Relaxed surfaces of La2Hf2O7 (Fd-3m)

Miller indices refer to the conventional cell with roughly a = 10.7 Å. A slab's termination, or an adsorbate's site, needn't be the most stable one. Unless it was free, the lattice is the bulk crystal's, which may come from another functional.

A (211) slab (20 Hf, 20 La and 70 O atoms), relaxed in r2SCAN+rVV10 with the first 38 atoms held:
110
Lattice="7.5978 0 0 0 18.6108 0 0 0 26.6065" pbc="T T F"
O 1.899 11.354 11.502
O 1.899 16.007 11.502
O 4.139 3.6 12.01
O 7.258 3.6 12.01
O 4.139 17.558 12.01
O 7.258 17.558 12.01
La 0 6.204 12.207
La 3.799 6.204 12.207
Hf 0 15.509 12.207
Hf 3.799 15.509 12.207
O 0.34 8.807 12.403
O 3.459 8.807 12.403
O 0.34 13.46 12.403
O 3.459 13.46 12.403
O 5.698 1.053 12.911
O 5.698 15.011 12.911
O 1.899 0.775 13.303
La 1.899 3.102 13.303
Hf 5.698 3.102 13.303
O 1.899 5.428 13.303
Hf 1.899 12.407 13.303
La 5.698 12.407 13.303
O 5.698 5.151 13.696
O 5.698 9.803 13.696
O 0.34 11.354 14.204
O 3.459 11.354 14.204
O 0.34 16.007 14.204
O 3.459 16.007 14.204
La 0 0 14.4
La 3.799 0 14.4
Hf 0 9.305 14.4
Hf 3.799 9.305 14.4
O 4.139 2.604 14.596
O 7.258 2.604 14.596
O 4.139 7.256 14.596
O 7.258 7.256 14.596
O 1.899 8.807 15.104
O 1.899 13.46 15.104
O 0.21 6.333 7.754
La 4.108 0.269 7.923
O 3.098 7.173 7.9
O 5.236 16.591 7.851
O 3.691 2.322 7.951
Hf 3.824 8.871 7.992
O 5.517 8.487 8.59
O 5.636 13.184 8.609
O 1.618 3.818 8.825
La 5.831 5.917 8.825
O 2.282 17.75 8.783
Hf 1.675 5.861 8.946
O 1.879 13.287 8.975
Hf 5.629 15.098 8.982
La 1.9 15.6 9.137
O 5.775 3.534 9.393
O 3.293 9.871 9.566
Hf 3.63 3.178 9.781
O 3.604 5.224 9.815
O 0.228 9.957 9.94
La 0.043 12.248 9.993
Hf 0.065 3.164 10.066
O 0.101 5.302 10.148
La 3.685 12.4 10.102
O 7.258 15.224 10.097
O 4.228 0.941 10.152
O 7.215 1.088 10.22
O 4.068 14.995 10.162
O 1.847 7.268 10.606
O 1.952 2.411 10.898
La 1.871 0.117 10.976
La 5.787 9.241 11.044
O 5.681 6.979 11.069
Hf 1.797 9.242 11.051
O 5.639 11.623 11.126
Hf 5.741 0.134 11.248
Hf 5.741 6.07 15.358
O 5.639 13.191 15.481
O 5.681 17.835 15.537
La 1.871 6.087 15.631
Hf 1.797 15.573 15.556
La 5.787 15.574 15.562
O 1.952 3.793 15.709
O 1.847 17.547 16.001
O 7.215 5.116 16.386
O 4.068 9.82 16.444
O 0.101 0.902 16.458
Hf 0.065 3.039 16.54
O 4.228 5.263 16.454
O 7.258 9.59 16.509
La 3.685 12.414 16.505
La 0.043 12.566 16.614
O 0.228 14.857 16.667
O 3.604 0.98 16.791
Hf 3.63 3.025 16.825
O 3.293 14.944 17.04
O 5.775 2.67 17.213
La 1.9 9.215 17.469
Hf 5.629 9.716 17.625
O 1.879 11.528 17.632
Hf 1.675 0.343 17.66
La 5.831 0.286 17.781
O 1.618 2.385 17.781
O 2.282 7.065 17.824
O 5.636 11.631 17.997
O 5.517 16.327 18.016
Hf 3.824 15.943 18.614
O 3.691 3.881 18.655
La 4.108 5.934 18.683
O 3.098 17.642 18.707
O 5.236 8.223 18.756
O 0.21 18.481 18.852

A (211) slab (32 Hf, 32 La and 112 O atoms), relaxed in r2SCAN+rVV10 with the first 60 atoms held:
176
Lattice="7.5978 0 0 0 18.6108 0 0 0 33.1864" pbc="T T F"
O 5.698 5.151 13.696
O 5.698 9.803 13.696
O 0.34 11.354 14.204
O 3.459 11.354 14.204
O 0.34 16.007 14.204
O 3.459 16.007 14.204
La 0 0 14.4
La 3.799 0 14.4
Hf 0 9.305 14.4
Hf 3.799 9.305 14.4
O 4.139 2.604 14.596
O 7.258 2.604 14.596
O 4.139 7.256 14.596
O 7.258 7.256 14.596
O 1.899 8.807 15.104
O 1.899 13.46 15.104
La 1.899 6.204 15.497
Hf 5.698 6.204 15.497
O 5.698 13.183 15.497
Hf 1.899 15.509 15.497
La 5.698 15.509 15.497
O 5.698 17.835 15.497
O 1.899 3.6 15.889
O 1.899 17.558 15.889
O 4.139 5.151 16.397
O 7.258 5.151 16.397
O 4.139 9.803 16.397
O 7.258 9.803 16.397
Hf 0 3.102 16.593
Hf 3.799 3.102 16.593
La 0 12.407 16.593
La 3.799 12.407 16.593
O 0.34 1.053 16.789
O 3.459 1.053 16.789
O 0.34 15.011 16.789
O 3.459 15.011 16.789
O 5.698 2.604 17.298
O 5.698 7.256 17.298
Hf 1.899 0 17.69
La 5.698 0 17.69
O 1.899 6.979 17.69
La 1.899 9.305 17.69
Hf 5.698 9.305 17.69
O 1.899 11.632 17.69
O 5.698 11.354 18.082
O 5.698 16.007 18.082
O 0.34 3.6 18.59
O 3.459 3.6 18.59
O 0.34 17.558 18.59
O 3.459 17.558 18.59
La 0 6.204 18.786
La 3.799 6.204 18.786
Hf 0 15.509 18.786
Hf 3.799 15.509 18.786
O 4.139 8.807 18.983
O 7.258 8.807 18.983
O 4.139 13.46 18.983
O 7.258 13.46 18.983
O 1.899 1.053 19.491
O 1.899 15.011 19.491
O 0.222 6.291 7.765
La 4.13 0.193 7.922
O 3.716 2.273 7.927
O 3.082 7.145 7.896
O 5.244 16.582 7.855
Hf 3.821 8.841 7.982
O 5.511 8.446 8.59
O 5.658 13.19 8.641
O 1.632 3.785 8.841
La 5.863 5.899 8.824
O 2.291 17.728 8.775
Hf 1.684 5.84 8.964
O 1.888 13.267 8.964
Hf 5.632 15.103 9.017
La 1.907 15.551 9.18
O 5.798 3.503 9.413
O 3.269 9.854 9.528
Hf 3.645 3.122 9.733
O 3.625 5.184 9.782
O 0.204 9.968 9.96
La 0.047 12.252 10.003
Hf 0.088 3.16 10.094
La 3.692 12.396 10.114
O 7.269 15.247 10.105
O 4.234 0.929 10.158
O 7.249 1.08 10.228
O 0.122 5.278 10.2
O 4.069 14.984 10.188
O 1.88 7.233 10.601
La 1.836 0.087 10.917
O 1.984 2.388 10.92
La 5.786 9.231 11.047
O 5.684 6.948 11.054
Hf 1.796 9.226 11.058
O 5.64 11.601 11.13
Hf 5.756 0.178 11.281
O 1.965 11.312 11.527
O 1.908 15.95 11.541
O 4.293 17.469 11.944
O 4.172 3.57 11.954
La 3.771 6.138 12.045
O 7.235 17.532 11.968
O 7.331 3.51 12.075
La 7.54 6.2 12.298
O 0.358 13.458 12.311
Hf 3.818 15.527 12.275
Hf 7.592 15.514 12.252
O 0.334 8.771 12.41
O 3.406 8.873 12.352
O 3.457 13.46 12.391
O 5.711 14.975 12.9
O 5.692 1.045 13.001
O 1.91 0.654 13.26
La 1.941 3.059 13.296
Hf 5.668 3.173 13.281
O 1.917 5.409 13.309
La 5.695 12.331 13.297
Hf 1.903 12.387 13.294
O 5.716 0.794 19.877
Hf 1.869 3.03 19.906
La 5.74 3.145 19.89
O 5.709 5.549 19.926
Hf 5.702 12.427 19.893
La 1.896 12.483 19.89
O 1.893 5.158 20.186
O 1.912 9.839 20.286
O 7.256 11.355 20.795
O 7.205 15.941 20.834
O 4.133 16.044 20.777
La 3.741 0.003 20.888
Hf 0.019 9.287 20.912
Hf 3.793 9.3 20.934
O 4.157 11.357 20.875
La 7.57 0.065 21.142
O 3.532 2.693 21.112
O 0.373 2.634 21.233
O 0.494 7.345 21.243
O 3.436 7.282 21.218
O 5.707 8.864 21.645
O 5.764 13.503 21.659
Hf 1.957 6.025 21.905
O 1.841 13.213 22.056
La 1.987 15.583 22.139
Hf 5.595 15.588 22.128
O 1.885 17.866 22.132
O 5.783 3.816 22.266
La 5.635 6.116 22.269
O 5.679 17.581 22.585
O 3.921 0.925 22.986
O 3.45 5.124 22.958
O 0.435 5.275 23.028
O 0.27 9.831 22.998
Hf 3.887 3.043 23.092
O 3.47 9.567 23.081
La 7.491 12.418 23.072
La 3.846 12.563 23.183
O 4.003 14.846 23.227
O 7.424 1.019 23.404
Hf 7.444 3.082 23.453
O 7.067 14.96 23.659
O 1.999 2.7 23.773
La 5.706 9.263 24.007
Hf 5.483 0.363 24.223
Hf 1.833 9.711 24.17
O 5.687 11.547 24.222
O 5.431 2.418 24.346
La 2.064 0.305 24.362
O 6.09 7.086 24.412
O 1.86 11.625 24.546
O 1.712 16.368 24.596
Hf 0.022 15.974 25.205
O 7.514 3.931 25.26
La 0.331 6.01 25.264
O 1.445 8.232 25.332
O 6.881 17.67 25.291
O 4.021 18.524 25.421
